Relaxed crystal structures

Ta2Ge2C (P63/mmc), relaxed in r2SCAN:
{"group": "P6_3/mmc", "cell": {"a": 3.192, "c": 17.482}, "sites": [["Ta", "4f", "1/3", "2/3", 0.0678], ["Ge", "4f", "1/3", "2/3", 0.681], ["C", "2a", 0, 0, 0]]}

Ta4GeC2Sb2 (P-6m2), relaxed in r2SCAN:
{"group": "P-6m2", "cell": {"a": 3.259, "c": 17.454}, "sites": [["Ge", "1e", "2/3", "1/3", 0], ["Ta", "2h", "1/3", "2/3", 0.1106], ["C", "2g", 0, 0, 0.1773], ["Ta", "2i", "2/3", "1/3", 0.2417], ["Sb", "2h", "1/3", "2/3", 0.3728]]}

Ta4GeC2Sb2 (P63/mmc), relaxed in r2SCAN:
{"group": "P6_3/mmc", "cell": {"a": 3.26, "c": 33.745}, "sites": [["Ge", "2d", "1/3", "2/3", 0.75], ["Ta", "4f", "1/3", "2/3", 0.1928], ["C", "4e", 0, 0, 0.1583], ["Ta", "4f", "1/3", "2/3", 0.6251], ["Sb", "4f", "1/3", "2/3", 0.0572]]}

Ta4Sn2GeC2 (P-6m2), relaxed in r2SCAN:
{"group": "P-6m2", "cell": {"a": 3.264, "c": 15.775}, "sites": [["Ge", "1e", "2/3", "1/3", 0], ["Ta", "2h", "1/3", "2/3", 0.1217], ["C", "2g", 0, 0, 0.195], ["Ta", "2i", "2/3", "1/3", 0.267], ["Sn", "2h", "1/3", "2/3", 0.4093]]}

CsTa12Ge3C6Se6 (P-62m), relaxed in r2SCAN:
{"group": "P-62m", "cell": {"a": 5.763, "c": 17.931}, "sites": [["Cs", "1b", 0, 0, 0.5], ["Ge", "3f", 0.6667, 0, 0], ["Ta", "6i", 0.3334, 0, 0.1046], ["C", "2e", 0, 0, 0.1676], ["C", "4h", "1/3", "2/3", 0.1676], ["Ta", "6i", 0.6669, 0, 0.2314], ["Se", "6i", 0.335, 0, 0.3296]]}

CsTa12Ge3C6Cl6 (P-62m), relaxed in r2SCAN:
{"group": "P-62m", "cell": {"a": 5.561, "c": 18.25}, "sites": [["Cs", "1b", 0, 0, 0.5], ["Ge", "3f", 0.6669, 0, 0], ["Ta", "2e", 0, 0, 0.1056], ["Ta", "4h", "1/3", "2/3", 0.1055], ["C", "6i", 0.333, 0, 0.1725], ["Ta", "6i", 0.6657, 0, 0.2352], ["Cl", "6i", 0.3355, 0, 0.3409]]}

CsHf6Ta6Ge3C6Cl6 (P-62m), relaxed in r2SCAN:
{"group": "P-62m", "cell": {"a": 5.812, "c": 17.629}, "sites": [["Cs", "1b", 0, 0, 0.5], ["Ge", "3f", 0.6667, 0, 0], ["Ta", "6i", 0.3333, 0, 0.1059], ["C", "2e", 0, 0, 0.1705], ["C", "4h", "1/3", "2/3", 0.1706], ["Hf", "6i", 0.6668, 0, 0.2343], ["Cl", "6i", 0.3356, 0, 0.3399]]}

CsSc6Ta6Ge3C6Cl6 (P-62m), relaxed in r2SCAN:
{"group": "P-62m", "cell": {"a": 5.702, "c": 17.92}, "sites": [["Cs", "1b", 0, 0, 0.5], ["Ge", "3f", 0.6667, 0, 0], ["Ta", "6i", 0.3334, 0, 0.1093], ["C", "2e", 0, 0, 0.1739], ["C", "4h", "1/3", "2/3", 0.1739], ["Sc", "6i", 0.6669, 0, 0.2429], ["Cl", "6i", 0.3356, 0, 0.3422]]}

Ta16CuGe4C8Se8 (R3m), relaxed in r2SCAN:
{"group": "R3m", "cell": {"a": 6.644, "c": 46.879}, "sites": [["Cu", "3a", 0, 0, 0.1742], ["Ge", "3a", 0, 0, 0.6666], ["Ge", "9b", 0.166, 0.834, 0], ["Ta", "3a", 0, 0, 0.0402], ["Ta", "9b", 0.4998, 0.5002, 0.0399], ["Ta", "3a", 0, 0, 0.9598], ["Ta", "9b", 0.4998, 0.5002, 0.9601], ["C", "3a", 0, 0, 0.3973], ["C", "9b", 0.8332, 0.1668, 0.0643], ["C", "3a", 0, 0, 0.2692], ["C", "9b", 0.8324, 0.1676, 0.9359], ["Ta", "3a", 0, 0, 0.7555], ["Ta", "9b", 0.169, 0.831, 0.0887], ["Ta", "3a", 0, 0, 0.5783], ["Ta", "9b", 0.1659, 0.8341, 0.9114], ["Se", "3a", 0, 0, 0.1255], ["Se", "9b", 0.4999, 0.5001, 0.1264], ["Se", "3a", 0, 0, 0.8738], ["Se", "9b", 0.5005, 0.4995, 0.8735]]}

Nb16CuGe4C8Se8 (R3m), relaxed in r2SCAN:
{"group": "R3m", "cell": {"a": 6.645, "c": 47.306}, "sites": [["Cu", "3a", 0, 0, 0.1745], ["Ge", "3a", 0, 0, 0.6666], ["Ge", "9b", 0.1659, 0.8341, 0], ["Nb", "3a", 0, 0, 0.0409], ["Nb", "9b", 0.5, 0.5, 0.0407], ["Nb", "3a", 0, 0, 0.959], ["Nb", "9b", 0.4998, 0.5002, 0.9594], ["C", "3a", 0, 0, 0.3977], ["C", "9b", 0.833, 0.167, 0.0646], ["C", "3a", 0, 0, 0.2688], ["C", "9b", 0.8323, 0.1677, 0.9355], ["Nb", "3a", 0, 0, 0.7561], ["Nb", "9b", 0.1685, 0.8315, 0.0894], ["Nb", "3a", 0, 0, 0.5777], ["Nb", "9b", 0.166, 0.834, 0.9108], ["Se", "3a", 0, 0, 0.1262], ["Se", "9b", 0.4999, 0.5001, 0.127], ["Se", "3a", 0, 0, 0.8733], ["Se", "9b", 0.5007, 0.4993, 0.8729]]}

Ta12TlGe3C6Se6 (P-62m), relaxed in r2SCAN:
{"group": "P-62m", "cell": {"a": 5.761, "c": 17.153}, "sites": [["Tl", "1b", 0, 0, 0.5], ["Ge", "3f", 0.6668, 0, 0], ["Ta", "6i", 0.3335, 0, 0.1092], ["C", "2e", 0, 0, 0.1751], ["C", "4h", "1/3", "2/3", 0.1751], ["Ta", "6i", 0.6674, 0, 0.2419], ["Se", "6i", 0.3349, 0, 0.3445]]}

Ta16CuGe4C8Se8 (R3m), relaxed in r2SCAN:
{"group": "R3m", "cell": {"a": 6.653, "c": 46.272}, "sites": [["Cu", "3a", 0, 0, 0.1771], ["Ge", "3a", 0, 0, 0.3333], ["Ge", "9b", 0.8333, 0.1667, 0], ["Ta", "3a", 0, 0, 0.0405], ["Ta", "9b", 0.5001, 0.4999, 0.0404], ["Ta", "3a", 0, 0, 0.9598], ["Ta", "9b", 0.4999, 0.5001, 0.9596], ["C", "3a", 0, 0, 0.7314], ["C", "9b", 0.1667, 0.8333, 0.065], ["C", "3a", 0, 0, 0.6016], ["C", "9b", 0.167, 0.833, 0.9353], ["Ta", "3a", 0, 0, 0.4232], ["Ta", "9b", 0.8311, 0.1689, 0.0898], ["Ta", "3a", 0, 0, 0.2436], ["Ta", "9b", 0.836, 0.164, 0.9105], ["Se", "3a", 0, 0, 0.1272], ["Se", "9b", 0.5001, 0.4999, 0.1279], ["Se", "3a", 0, 0, 0.8721], ["Se", "9b", 0.5052, 0.4948, 0.8722]]}

Ta16CuGe4C8Se8 (P63/mmc), relaxed in r2SCAN:
{"group": "P6_3/mmc", "cell": {"a": 6.646, "c": 30.467}, "sites": [["Cu", "2a", 0, 0, 0], ["Ge", "2b", 0, 0, 0.25], ["Ge", "6h", 0.5007, 0.0014, 0.25], ["Ta", "4f", "1/3", "2/3", 0.1888], ["Ta", "12k", 0.8334, 0.6668, 0.1882], ["C", "4f", "1/3", "2/3", 0.651], ["C", "12k", 0.1672, 0.3344, 0.1513], ["Ta", "4e", 0, 0, 0.1139], ["Ta", "12k", 0.4985, -0.003, 0.1135], ["Se", "4f", "1/3", "2/3", 0.0555], ["Se", "12k", 0.832, 0.664, 0.0555]]}
